Relaxed structures: P63mc CdS(10-10) on R-3m KLaTe2(10-14)

5 cells of CdS(10-10) on 3 of KLaTe2(10-14), with [2-423] along [3-2-1-1]; the film is strained by +2.2% and −4.5% in the plane and +1.1% along its normal. The learned potential PET-MAD placed the film on the substrate, for up to three pairs of terminations. DFT then relaxed up to 6 Å on each side of the interface, with the rest of the substrate held and the rest of the film rigid, and the same atoms of each slab alone.

The interface (60 Cd, 18 K, 18 La, 60 S and 36 Te atoms), relaxed in r2SCAN+rVV10:
192
Lattice="4.6917 9.7339 0 -9.3835 9.7339 0 0 0 53.76" pbc="T T F"
Te 0.005 1.091 7.244
Te -4.687 10.825 7.244
Te 0.005 10.825 7.244
K -7.033 8.154 7.392
K -2.341 8.154 7.392
K 2.351 8.154 7.392
La -2.343 3.167 7.625
Te -4.692 5.429 7.55
Te 0 5.429 7.55
La -7.035 12.901 7.625
La -2.343 12.901 7.625
Te -4.692 15.163 7.55
Te -2.347 3.317 10.746
Te -7.039 13.051 10.746
Te -2.347 13.051 10.746
K 0 0.673 10.767
La -4.691 5.57 10.774
La 0.001 5.57 10.774
K -4.692 10.407 10.767
K 0 10.407 10.767
La -4.691 15.304 10.774
Te -7.042 7.782 10.912
Te -2.35 7.782 10.912
Te 2.341 7.782 10.912
Te -4.692 5.584 14.022
Te 0 5.584 14.022
Te -4.692 15.318 14.022
K -2.346 2.95 14.156
La -7.038 7.817 14.156
La -2.346 7.816 14.156
La 2.346 7.816 14.156
K -7.038 12.683 14.156
K -2.346 12.683 14.156
Te 0 0.315 14.291
Te -4.692 10.049 14.291
Te 0 10.049 14.291
Te -7.038 7.846 17.397
Te -2.346 7.846 17.397
Te 2.346 7.846 17.397
La 0 0.344 17.532
K -4.692 5.211 17.532
K 0 5.211 17.532
La -4.692 10.078 17.532
La 0 10.078 17.532
K -4.692 14.945 17.532
Te -2.346 2.576 17.667
Te -7.038 12.31 17.667
Te -2.346 12.31 17.667
K -2.411 7.486 20.733
Te -4.756 10.116 20.741
Te -0.023 0.412 20.803
Te 0.077 10.044 20.783
La -2.376 2.612 20.915
K 2.444 7.435 20.872
K -7.068 7.486 20.936
La -2.313 12.228 20.9
La -7.07 12.397 20.914
Te -0.067 4.907 21.03
Te -0.055 14.522 20.974
Te -4.592 14.492 21.096
Te -2.57 7.319 24.005
Te -2.106 12.113 24.119
Te -7.236 12.621 24.053
La -4.718 5.093 24.208
La -0.13 5.252 24.214
K -4.943 9.868 24.188
Te -2.361 2.818 24.321
Te 2.614 6.911 24.294
La -4.602 14.328 24.335
K -0.044 0.169 24.524
K 0.247 9.559 24.536
Te -2.458 16.895 24.472
S -0.746 6.839 26.936
Cd -2.777 10.969 26.883
Cd -6.596 8.425 27.03
Cd 1.158 12.502 27.002
S -4.097 13.097 26.984
Cd -5.879 16.74 27.034
S -4.765 5.014 27.088
S 2.617 9.351 27.063
S -7.6 10.734 27.066
Cd -3.085 6.74 27.949
S -4.22 9.034 27.938
Cd 0.083 4.807 28.032
S -0.572 10.931 28.091
Cd 0.542 8.611 28.245
Cd -2.355 14.476 28.215
S -3.581 16.698 28.238
Cd -6.139 12.331 28.267
Cd -0.288 0.737 28.398
S -6.915 14.793 28.371
S -1.476 3.015 28.457
S -2.936 6.17 30.525
Cd -4.578 9.5 30.497
Cd -0.874 11.521 30.594
S -1.951 13.819 30.635
Cd 1.947 5.739 30.745
S 0.845 8.009 30.668
S -5.672 11.801 30.693
Cd -3.666 17.331 30.656
S -0.047 0.136 30.801
Cd -1.915 3.881 30.791
S 0.39 4.091 31.842
Cd -5.096 5.7 31.848
Cd -1.343 7.647 31.848
S -6.178 7.985 31.842
Cd 2.411 9.593 31.848
S -2.425 9.932 31.842
Cd -7.911 11.54 31.848
S 1.328 11.878 31.842
Cd -4.158 13.487 31.848
S -5.24 15.772 31.842
Cd 0.065 4.727 34.272
S -4.771 5.064 34.277
S -1.018 7.011 34.277
Cd -6.504 8.62 34.272
S 2.736 8.958 34.277
Cd -2.75 10.567 34.272
S -7.586 10.904 34.277
Cd 1.003 12.514 34.272
S -3.833 12.851 34.277
Cd -5.565 16.407 34.272
Cd -0.404 0.833 35.479
S -1.487 3.118 35.474
S 2.267 5.065 35.474
Cd -3.219 6.673 35.479
Cd 0.534 8.62 35.479
S -4.302 8.958 35.474
S -0.548 10.905 35.474
Cd -6.034 12.514 35.479
Cd -2.281 14.46 35.479
S -3.363 16.745 35.474
S -0.08 0.197 37.909
Cd -1.812 3.753 37.903
Cd 1.942 5.7 37.903
S -2.895 6.037 37.909
S 0.859 7.984 37.909
Cd -4.627 9.594 37.903
Cd -0.873 11.54 37.903
S -5.71 11.878 37.909
S -1.956 13.825 37.909
Cd -3.688 17.381 37.903
S 0.39 4.091 39.105
Cd -5.096 5.7 39.11
Cd -1.343 7.647 39.11
S -6.178 7.985 39.105
Cd 2.411 9.593 39.11
S -2.425 9.932 39.105
Cd -7.911 11.54 39.11
S 1.328 11.878 39.105
Cd -4.158 13.487 39.11
S -5.24 15.772 39.105
Cd 0.065 4.727 41.535
S -4.771 5.064 41.54
S -1.018 7.011 41.54
Cd -6.504 8.62 41.535
S 2.736 8.958 41.54
Cd -2.75 10.567 41.535
S -7.586 10.904 41.54
Cd 1.003 12.514 41.535
S -3.833 12.851 41.54
Cd -5.565 16.407 41.535
Cd -0.433 0.878 42.663
Cd -3.248 6.719 42.663
Cd 0.506 8.665 42.663
Cd -6.063 12.559 42.663
Cd -2.309 14.506 42.663
S -1.507 3.164 42.768
S 2.246 5.111 42.768
S -4.322 9.004 42.768
S -0.569 10.951 42.768
S -3.384 16.791 42.768
S -0.092 0.231 45.099
S -2.906 6.071 45.099
S 0.847 8.018 45.099
S -5.722 11.911 45.099
S -1.968 13.858 45.099
Cd -1.829 3.744 45.278
Cd 1.924 5.69 45.278
Cd -4.644 9.584 45.278
Cd -0.891 11.531 45.278
Cd -3.706 17.371 45.278
Cd -5.292 6.079 45.774
Cd -1.539 8.025 45.774
Cd 2.214 9.972 45.774
Cd -8.107 11.919 45.774
Cd -4.354 13.866 45.774
S 0.294 4.249 46.53
S -6.275 8.143 46.53
S -2.521 10.09 46.53
S 1.232 12.036 46.53
S -5.336 15.93 46.53

The strained slab of P63mc CdS(10-10) alone (60 Cd and 60 S atoms), relaxed in r2SCAN+rVV10:
120
Lattice="4.6917 9.7339 0 -9.3835 9.7339 0 0 0 33.6" pbc="T T F"
S -4.871 5.224 6.962
S -1.117 7.17 6.962
S 2.636 9.117 6.962
S -7.686 11.064 6.962
S -3.932 13.011 6.962
Cd -0.132 5.108 7.717
Cd -6.701 9.002 7.717
Cd -2.947 10.948 7.717
Cd 0.806 12.895 7.717
Cd -5.762 16.789 7.717
Cd -0.423 0.82 8.215
Cd -3.237 6.661 8.215
Cd 0.516 8.607 8.215
Cd -6.053 12.501 8.215
Cd -2.299 14.448 8.215
S -1.497 3.15 8.39
S 2.256 5.097 8.39
S -4.313 8.991 8.39
S -0.559 10.937 8.39
S -3.374 16.778 8.39
S -0.104 0.235 10.723
S -2.919 6.075 10.723
S 0.834 8.022 10.723
S -5.734 11.916 10.723
S -1.981 13.862 10.723
Cd -1.845 3.787 10.827
Cd 1.908 5.734 10.827
Cd -4.66 9.628 10.827
Cd -0.907 11.575 10.827
Cd -3.722 17.415 10.827
S 0.386 4.08 11.95
S -6.183 7.974 11.95
S -2.429 9.921 11.95
S 1.324 11.867 11.95
S -5.244 15.761 11.95
Cd -5.1 5.689 11.955
Cd -1.347 7.635 11.955
Cd 2.407 9.582 11.955
Cd -7.915 11.529 11.955
Cd -4.162 13.476 11.955
Cd 0.061 4.716 14.38
S -4.775 5.053 14.385
S -1.022 7 14.385
Cd -6.508 8.609 14.38
S 2.731 8.947 14.385
Cd -2.754 10.556 14.38
S -7.59 10.893 14.385
Cd 0.999 12.503 14.38
S -3.837 12.84 14.385
Cd -5.569 16.396 14.38
Cd -0.408 0.822 15.586
S -1.491 3.107 15.581
S 2.263 5.054 15.581
Cd -3.223 6.662 15.586
Cd 0.53 8.609 15.586
S -4.306 8.947 15.581
S -0.552 10.894 15.581
Cd -6.038 12.502 15.586
Cd -2.285 14.449 15.586
S -3.368 16.734 15.581
S -0.084 0.186 18.016
Cd -1.816 3.742 18.011
Cd 1.938 5.689 18.011
S -2.899 6.026 18.016
S 0.855 7.973 18.016
Cd -4.631 9.582 18.011
Cd -0.878 11.529 18.011
S -5.714 11.867 18.016
S -1.96 13.813 18.016
Cd -3.693 17.37 18.011
S 0.386 4.08 19.212
Cd -5.1 5.689 19.217
Cd -1.347 7.635 19.217
S -6.183 7.974 19.212
Cd 2.407 9.582 19.217
S -2.429 9.921 19.212
Cd -7.915 11.529 19.217
S 1.324 11.867 19.212
Cd -4.162 13.476 19.217
S -5.244 15.761 19.212
Cd 0.061 4.716 21.642
S -4.775 5.053 21.647
S -1.022 7 21.647
Cd -6.508 8.609 21.642
S 2.731 8.947 21.647
Cd -2.754 10.556 21.642
S -7.59 10.893 21.647
Cd 0.999 12.503 21.642
S -3.837 12.84 21.647
Cd -5.569 16.396 21.642
Cd -0.437 0.867 22.77
Cd -3.252 6.708 22.77
Cd 0.502 8.654 22.77
Cd -6.067 12.548 22.77
Cd -2.314 14.495 22.77
S -1.511 3.153 22.875
S 2.242 5.099 22.875
S -4.326 8.993 22.875
S -0.573 10.94 22.875
S -3.388 16.78 22.875
S -0.096 0.22 25.206
S -2.911 6.06 25.206
S 0.843 8.007 25.206
S -5.726 11.9 25.206
S -1.972 13.847 25.206
Cd -1.833 3.732 25.385
Cd 1.92 5.679 25.385
Cd -4.648 9.573 25.385
Cd -0.895 11.52 25.385
Cd -3.71 17.36 25.385
Cd -5.296 6.068 25.881
Cd -1.543 8.014 25.881
Cd 2.21 9.961 25.881
Cd -8.111 11.908 25.881
Cd -4.358 13.855 25.881
S 0.29 4.238 26.638
S -6.279 8.132 26.638
S -2.525 10.079 26.638
S 1.228 12.025 26.638
S -5.34 15.919 26.638
